Relaxed structures: amorphous Hf73La21Ti6 oxide

A learned potential made each cell by melting and quenching, and DFT then relaxed it at 0 K.

A cell of the glass, with its volume free (Hf25La6O63Ti2), relaxed in r2SCAN+rVV10:
96
Lattice="10.7312 0 0 0 10.7312 0 0 0 10.7312" pbc="T T T"
O 5.381 9.778 0.244
Hf 3.588 0.29 0.577
O 5.146 1.664 0.584
O 1.392 0.172 0.772
Hf 9.69 4.575 0.902
O 7.826 5.394 0.915
O 0.142 8.654 0.984
O 0.797 3.527 1.105
Hf 8.995 7.84 1.124
O 8.247 9.801 1.11
Hf 5.217 8.089 1.436
O 9.778 1.321 1.608
Ti 2.287 4.395 1.551
O 3.398 9.201 1.611
O 4.142 3.827 1.719
Hf 1.885 7.755 1.663
O 3.812 6.794 2.135
O 1.348 5.859 2.154
O 7.148 7.635 2.22
Hf 0.053 10.433 2.348
O 6.952 1.036 2.52
O 9.581 6.352 2.515
Hf 5.305 2.342 2.563
O 3.674 0.896 2.698
O 6.943 3.604 2.772
O 9.647 3.89 2.833
Hf 8.589 2.217 3.142
Hf 7.644 5.565 3.063
O 9.407 8.935 3.127
Hf 7.507 9.833 3.066
O 1.554 9.139 3.232
O 5.438 9.299 3.184
O 0.936 0.961 3.635
O 1.818 3.901 3.645
Hf 3.477 9.652 3.753
Hf 0.127 5.357 3.965
O 8.927 0.446 4.094
La 4.028 5.247 4.074
O 4.4 2.925 4.221
O 6.119 6.112 4.212
Hf 2.507 1.987 4.283
O 8.807 5.366 4.734
O 1.031 6.978 4.669
O 3.687 7.94 4.933
O 8.161 2.672 5.065
O 7.117 9.824 5.116
O 3.223 0.22 5.224
La 10.234 8.804 5.368
La 6.031 7.932 5.797
Hf 7.775 0.829 5.941
O 0.12 5.046 6.04
O 2.893 5.188 6.122
O 2.547 2.439 6.26
O 10.538 2.725 6.325
Hf 2.4 7.194 6.296
O 5.943 1.447 6.359
Hf 8.902 4.151 6.367
O 8.441 7.879 6.438
O 1.282 8.661 6.867
Hf 1.457 3.925 7.046
O 6.95 4.571 7.008
O 9.255 10.458 7.01
O 4.76 9.876 7.165
Hf 3.452 0.677 7.258
O 8.23 2.165 7.627
O 1.435 0.443 7.653
Hf 6.19 2.891 7.706
Hf 10.373 1.353 7.751
O 3.758 7.541 7.836
O 6.485 7.761 8.074
O 9.232 5.168 8.221
Hf 8.299 8.745 8.226
O 1.57 5.801 8.251
O 4.289 2.205 8.377
O 10.211 7.957 8.518
O 0.751 2.872 8.774
Ti 10.555 6.221 8.822
O 7.013 10.237 8.812
O 4.749 4.827 8.895
Hf 5.213 9.139 8.969
La 1.177 9.414 9.253
O 3.435 10.344 9.326
La 6.987 5.685 9.374
Hf 3.425 6.313 9.368
O 10.107 0.517 9.604
O 6.459 3.109 9.694
O 8.17 7.722 10.02
Hf 4.305 3.218 10.176
O 5.06 7.243 10.277
O 2.266 7.616 10.424
O 9.311 3.022 10.532
La 7.712 1.03 10.567
O 2.678 2.061 10.623
O 2.795 4.745 10.558
O 10.402 6.151 10.612
Hf 0.52 1.918 10.67

A cell of the glass, with its volume free (Hf25La6O65Ti3), relaxed in r2SCAN+rVV10:
99
Lattice="10.9278 0 0 0 10.9278 0 0 0 10.9278" pbc="T T T"
Ti 2.08 4.877 0.15
O 0.264 10.552 0.11
O 4.608 2.62 0.303
Hf 9.205 0.691 0.414
O 0.794 6.235 0.378
Hf 4.29 0.628 0.507
O 3.687 5.612 0.612
O 8.993 4.799 0.682
O 6.393 10.316 0.84
O 2.895 8.158 1.028
Hf 7.846 8.735 1.072
Hf 7.26 5.734 1.162
O 2.06 3.621 1.384
O 5.987 7.521 1.392
O 10.409 1.877 1.636
O 2.72 0.178 1.767
O 9.18 10.027 1.783
O 6.929 3.966 2.038
O 0.493 8.428 2.046
O 7.916 1.341 2.104
Hf 8.786 3.195 2.057
O 8.538 7.099 2.124
La 4.548 3.808 2.335
O 4.946 1.241 2.5
La 0.249 10.766 2.846
Hf 6.633 0.106 2.895
O 10.111 4.803 2.888
Ti 2.306 8.023 2.852
Hf 10.306 6.745 2.971
O 7.272 9.057 3.159
La 0.873 3.372 3.376
O 6.058 5.797 3.543
Hf 5.627 7.825 3.512
O 4.857 9.736 3.543
O 1.345 6.595 3.586
Hf 3.459 0.215 3.653
O 3.703 7.173 3.669
O 2.945 4.305 3.91
O 2.127 9.49 4.042
O 9.286 2.736 4.114
O 1.742 1.343 4.399
O 9.631 7.195 4.729
O 7.28 0.285 4.792
O 10.562 10.011 4.934
O 4.254 1.304 5.14
Hf 2.53 5.793 5.161
La 8.37 9.169 5.364
O 6.447 3.431 5.538
Hf 6.235 5.437 5.525
O 6.16 7.69 5.474
Hf 8.5 3.27 5.829
O 8.25 5.272 5.837
O 0.679 5.408 5.896
O 4.303 5.814 6.04
Hf 1.077 9.369 6.187
Hf 2.625 1.891 6.282
O 2.611 7.828 6.304
O 2.519 3.882 6.49
La 6.104 1.019 6.614
Hf 9.904 6.238 6.615
O 10.557 8.164 6.892
O 2.368 10.782 6.936
O 10.011 3.732 7.113
Hf 4.466 7.551 7.184
O 7.862 2.299 7.558
O 6.043 6.018 7.631
O 5.03 9.558 7.596
O 4.059 1.726 7.687
O 7.74 10.042 7.724
O 1.182 2.092 7.842
O 8.462 7.375 7.849
O 10.848 10.356 7.772
Hf 0.993 4.176 7.87
O 0.063 5.972 8.341
Hf 9.457 9.078 8.49
Hf 3.636 10.661 8.603
O 8.389 4.974 8.982
Ti 7.181 6.392 9.001
O 3.74 7.093 8.953
Hf 9.059 3.008 9.084
Hf 0.873 0.554 9.18
La 4.682 3.52 9.239
O 2.514 4.311 9.34
O 1.951 9.571 9.28
O 5.495 0.772 9.396
Hf 6.468 9.967 9.416
O 9.949 1.213 9.479
O 6.198 7.999 9.576
O 10.795 3.922 9.747
O 10.471 8.036 9.917
O 2.787 0.989 10.006
Hf 10.03 5.905 10.153
O 8.396 9.865 10.221
O 4.418 9.641 10.306
O 6.054 5.531 10.419
O 8.252 7.048 10.624
Hf 4.507 7.429 10.745
O 8.222 2.425 10.812
Hf 1.107 8.704 10.92
